Relaxed structures from a DFT study of a 4-layer stack of H-MoTe2 in AbA BcB AbA BcB stacking; sites lettered from the bottom, anions in capitals

They can include metastable forms, forms that only their symmetry keeps from distorting, and reference structures, such as a clean host or a free molecule. Many lattices were held, and may come from another functional.

A free-standing sheet (4 Mo and 8 Te atoms), relaxed in optB86b-vdW:
12
Lattice="3.047 -1.7592 0 3.047 1.7592 0 0 0 39" pbc="T T F"
Te 0 0 7.056
Mo 2.031 0 8.872
Te 0 0 10.692
Te 2.031 0 14.137
Mo 4.063 0 15.955
Te 2.031 0 17.774
Te 0 0 21.224
Mo 2.031 0 23.043
Te 0 0 24.862
Te 2.031 0 28.311
Mo 4.063 0 30.129
Te 2.031 0 31.946
